Relaxed structures from a DFT study of these cases:
- Ti in place of one Si atom in the top plane of the Ni/Si-terminated NiSi(111) surface; axes b < a < c
- Ti in place of one Si atom 0.3 Å below the Ni/Si-terminated NiSi(111) surface; axes b < a < c
- Ti in place of one Si atom 2.5 Å below the Ni/Si-terminated NiSi(111) surface; axes b < a < c
- Ti in place of one Si atom 4.9 Å below the Ni/Si-terminated NiSi(111) surface; axes b < a < c

They can include metastable forms, forms that only their symmetry keeps from distorting, and reference structures, such as a clean host or a free molecule. Many lattices were held, and may come from another functional. Learned potentials proposed many of the starting structures, and made any amorphous part.

A slab (36 Ni, 39 Si and 1 Ti atoms), relaxed in rev-vdW-DF2 with the first 26 atoms held:
76
Lattice="10.154 0 0 -0.47 7.5943 0 0 0 24.3" pbc="T T F"
Si 8.977 0.833 5.5
Si 3.665 4.63 5.5
Ni 1.128 0.699 5.714
Ni 5.97 4.496 5.714
Si 5.958 2.223 5.849
Si 0.646 6.02 5.849
Si 3.379 1.497 5.925
Si 8.221 5.294 5.925
Ni 8.209 3.022 6.06
Ni 2.897 6.819 6.06
Si 0.36 2.887 6.274
Si 5.202 6.684 6.274
Ni 7.278 0.711 7.01
Ni 1.966 4.508 7.01
Ni 4.285 3.147 7.279
Ni 9.127 6.944 7.279
Si 1.049 0.97 8.015
Si 5.891 4.768 8.015
Ni 3.354 0.836 8.229
Ni 8.196 4.633 8.229
Si 5.605 1.635 8.44
Si 8.184 2.361 8.365
Si 0.293 5.432 8.44
Si 2.872 6.158 8.365
Ni 0.281 3.159 8.575
Ni 5.123 6.956 8.575
Si 2.583 3.02 8.771
Si 7.429 6.819 8.777
Ni 4.186 4.654 9.54
Ni 9.51 0.85 9.559
Ni 6.506 3.297 9.801
Ni 1.179 7.086 9.815
Si 3.237 1.131 10.531
Si 8.094 4.942 10.521
Ni 5.561 0.994 10.711
Ni 0.25 4.798 10.771
Si 0.239 2.516 10.893
Si 5.06 6.322 10.879
Si 7.816 1.768 10.952
Si 2.496 5.576 10.976
Ni 2.465 3.31 11.087
Ni 7.322 7.099 11.097
Si 4.78 3.177 11.278
Si 9.641 6.976 11.356
Ni 6.373 4.81 12.032
Ni 1.562 1.01 12.083
Ni 8.689 3.454 12.26
Ni 3.387 7.24 12.287
Si 5.504 1.307 12.985
Si 0.127 5.045 13.122
Ni 7.791 1.152 13.276
Ni 2.431 4.957 13.292
Si 2.36 2.727 13.431
Si 7.226 6.483 13.41
Si 10.011 1.95 13.463
Si 4.66 5.71 13.467
Ni 4.664 3.452 13.556
Ni 9.509 7.236 13.652
Si 6.978 3.324 13.765
Si 1.685 7.104 13.873
Ni 3.728 1.184 14.333
Ni 8.504 4.96 14.532
Ni 5.451 7.415 14.763
Ni 0.729 3.549 14.949
Si 7.344 1.409 15.633
Ni 9.698 1.351 15.645
Ni 4.453 5.104 15.687
Si 2.15 5.176 15.792
Si 4.465 2.764 15.912
Ni 6.588 3.624 15.939
Si 1.97 1.828 15.966
Si 6.625 5.895 16.037
Si 8.866 6.767 16.017
Ni 0.936 7.207 15.997
Si 8.854 3.372 16.201
Ti 3.395 7.449 16.268

A slab (36 Ni, 39 Si and 1 Ti atoms), relaxed in rev-vdW-DF2 with the first 26 atoms held:
76
Lattice="10.154 0 0 -0.47 7.5943 0 0 0 24.3" pbc="T T F"
Si 8.977 0.833 5.5
Si 3.665 4.63 5.5
Ni 1.128 0.699 5.714
Ni 5.97 4.496 5.714
Si 5.958 2.223 5.849
Si 0.646 6.02 5.849
Si 3.379 1.497 5.925
Si 8.221 5.294 5.925
Ni 8.209 3.022 6.06
Ni 2.897 6.819 6.06
Si 0.36 2.887 6.274
Si 5.202 6.684 6.274
Ni 7.278 0.711 7.01
Ni 1.966 4.508 7.01
Ni 4.285 3.147 7.279
Ni 9.127 6.944 7.279
Si 1.049 0.97 8.015
Si 5.891 4.768 8.015
Ni 3.354 0.836 8.229
Ni 8.196 4.633 8.229
Si 5.605 1.635 8.44
Si 8.184 2.361 8.365
Si 0.293 5.432 8.44
Si 2.872 6.158 8.365
Ni 0.281 3.159 8.575
Ni 5.123 6.956 8.575
Si 2.584 3.021 8.777
Si 7.425 6.814 8.769
Ni 9.503 0.843 9.545
Ni 4.189 4.649 9.545
Ni 6.503 3.3 9.811
Ni 1.174 7.091 9.809
Si 3.224 1.138 10.527
Si 8.09 4.937 10.525
Ni 5.545 0.993 10.731
Ni 0.254 4.799 10.757
Si 7.802 1.757 10.932
Si 0.208 2.522 10.888
Si 2.504 5.572 10.942
Si 5.059 6.314 10.893
Ni 2.467 3.3 11.105
Ni 7.302 7.095 11.083
Si 4.789 3.177 11.295
Si 9.622 6.98 11.333
Ni 1.514 1.023 12.052
Ni 6.394 4.821 12.075
Ni 8.672 3.422 12.243
Ni 3.351 7.254 12.276
Si 5.425 1.273 13.052
Si 0.113 5.084 13.062
Ni 7.754 1.147 13.24
Ni 2.416 4.952 13.239
Si 2.368 2.683 13.44
Si 7.215 6.515 13.414
Si 9.971 1.941 13.532
Si 4.657 5.752 13.48
Ni 4.625 3.471 13.561
Ni 9.493 7.24 13.643
Si 6.924 3.244 13.773
Si 1.65 7.138 13.811
Ni 8.446 4.893 14.362
Ni 3.742 1.212 14.561
Ni 5.552 7.431 14.844
Ni 0.692 3.68 14.874
Si 2.234 5.223 15.648
Ni 9.93 1.259 15.732
Si 7.587 1.372 15.669
Ni 4.631 5.187 15.722
Si 4.518 2.947 15.925
Si 2.023 2.105 16.014
Ni 6.734 3.639 15.971
Si 6.942 5.972 15.998
Ni 1.463 7.444 15.993
Ti 9.617 5.982 16.083
Si 3.703 7.207 16.241
Si 9.024 3.345 16.288

A slab (36 Ni, 39 Si and 1 Ti atoms), relaxed in rev-vdW-DF2 with the first 26 atoms held:
76
Lattice="10.154 0 0 -0.47 7.5943 0 0 0 24.3" pbc="T T F"
Si 8.977 0.833 5.5
Si 3.665 4.63 5.5
Ni 1.128 0.699 5.714
Ni 5.97 4.496 5.714
Si 5.958 2.223 5.849
Si 0.646 6.02 5.849
Si 3.379 1.497 5.925
Si 8.221 5.294 5.925
Ni 8.209 3.022 6.06
Ni 2.897 6.819 6.06
Si 0.36 2.887 6.274
Si 5.202 6.684 6.274
Ni 7.278 0.711 7.01
Ni 1.966 4.508 7.01
Ni 4.285 3.147 7.279
Ni 9.127 6.944 7.279
Si 1.049 0.97 8.015
Si 5.891 4.768 8.015
Ni 3.354 0.836 8.229
Ni 8.196 4.633 8.229
Si 5.605 1.635 8.44
Si 8.184 2.361 8.365
Si 0.293 5.432 8.44
Si 2.872 6.158 8.365
Ni 0.281 3.159 8.575
Ni 5.123 6.956 8.575
Si 2.588 3.031 8.784
Si 7.429 6.822 8.79
Ni 9.508 0.849 9.548
Ni 4.19 4.675 9.572
Ni 6.484 3.295 9.788
Ni 1.203 7.088 9.792
Si 3.255 1.134 10.54
Si 8.065 4.913 10.532
Ni 5.581 1.013 10.74
Ni 0.244 4.782 10.712
Si 7.828 1.788 10.944
Si 0.225 2.525 10.874
Si 5.039 6.354 10.915
Si 2.476 5.593 11.037
Ni 2.47 3.314 11.098
Ni 7.334 7.096 11.127
Si 4.78 3.183 11.309
Si 9.655 6.94 11.272
Ni 1.516 0.991 11.996
Ni 6.338 4.817 12.036
Ni 8.728 3.456 12.286
Ni 3.334 7.284 12.343
Si 5.486 1.292 13.031
Si 0.151 5.073 13.044
Ni 7.739 1.15 13.223
Ni 2.413 4.922 13.325
Si 2.461 2.579 13.426
Si 7.153 6.446 13.437
Si -0.111 1.921 13.455
Ni 9.341 7.234 13.483
Ni 4.7 3.5 13.589
Si 4.605 5.777 13.561
Si 7.004 3.318 13.778
Ti 1.494 7.224 14.184
Ni 3.889 1.219 14.532
Ni 8.585 4.947 14.513
Ni 0.826 3.573 14.878
Ni 5.61 7.411 14.917
Ni 10.047 1.307 15.65
Si 7.642 1.371 15.628
Si 2.381 5.076 15.74
Ni 4.712 5.161 15.827
Si 9.288 6.707 15.908
Si 4.558 2.92 15.96
Ni 6.791 3.585 15.991
Si 6.962 5.88 16.043
Si 2.191 1.905 16.068
Si 9.069 3.338 16.192
Si 3.611 7.178 16.165
Ni 1.327 7.197 16.498

A slab (36 Ni, 39 Si and 1 Ti atoms), relaxed in rev-vdW-DF2 with the first 26 atoms held:
76
Lattice="10.154 0 0 -0.47 7.5943 0 0 0 24.3" pbc="T T F"
Si 8.977 0.833 5.5
Si 3.665 4.63 5.5
Ni 1.128 0.699 5.714
Ni 5.97 4.496 5.714
Si 5.958 2.223 5.849
Si 0.646 6.02 5.849
Si 3.379 1.497 5.925
Si 8.221 5.294 5.925
Ni 8.209 3.022 6.06
Ni 2.897 6.819 6.06
Si 0.36 2.887 6.274
Si 5.202 6.684 6.274
Ni 7.278 0.711 7.01
Ni 1.966 4.508 7.01
Ni 4.285 3.147 7.279
Ni 9.127 6.944 7.279
Si 1.049 0.97 8.015
Si 5.891 4.768 8.015
Ni 3.354 0.836 8.229
Ni 8.196 4.633 8.229
Si 5.605 1.635 8.44
Si 8.184 2.361 8.365
Si 0.293 5.432 8.44
Si 2.872 6.158 8.365
Ni 0.281 3.159 8.575
Ni 5.123 6.956 8.575
Si 2.578 3.016 8.779
Si 7.43 6.795 8.753
Ni 9.484 0.835 9.472
Ni 4.161 4.634 9.538
Ni 6.514 3.282 9.818
Ni 1.144 7.103 9.832
Si 3.247 1.134 10.517
Si 8.092 4.927 10.512
Ni 5.534 0.995 10.742
Ni 0.231 4.796 10.782
Si 7.841 1.728 10.927
Si 0.271 2.431 10.888
Si 4.983 6.276 10.89
Si 2.45 5.58 10.982
Ni 7.141 7.05 11.002
Ni 2.479 3.308 11.095
Si 4.789 3.162 11.324
Ti 9.454 7.113 11.54
Ni 6.388 4.78 12.042
Ni 1.657 1.007 12.108
Ni 8.757 3.426 12.253
Ni 3.413 7.238 12.294
Si 5.514 1.249 13.076
Si 0.202 5.044 13.112
Ni 7.849 1.057 13.166
Ni 2.524 4.913 13.29
Si 2.478 2.677 13.441
Si 7.299 6.422 13.427
Si -0.112 1.864 13.507
Si 4.74 5.715 13.487
Ni 4.752 3.428 13.628
Si 7.073 3.253 13.746
Si 1.731 7.059 13.813
Ni 9.608 7.189 13.919
Ni 3.773 1.133 14.54
Ni 8.61 4.932 14.587
Ni 0.751 3.554 14.859
Ni 5.607 7.36 14.874
Si 7.604 1.329 15.604
Si 2.243 5.112 15.697
Ni 4.63 5.136 15.726
Ni 9.957 1.362 15.821
Ni 6.687 3.548 15.92
Si 2.09 2.034 16.023
Si 4.459 2.907 15.968
Si 6.926 5.838 16.048
Ni 1.347 7.335 16.003
Si 8.955 3.346 16.244
Si 9.246 6.716 16.21
Si 3.635 7.121 16.215
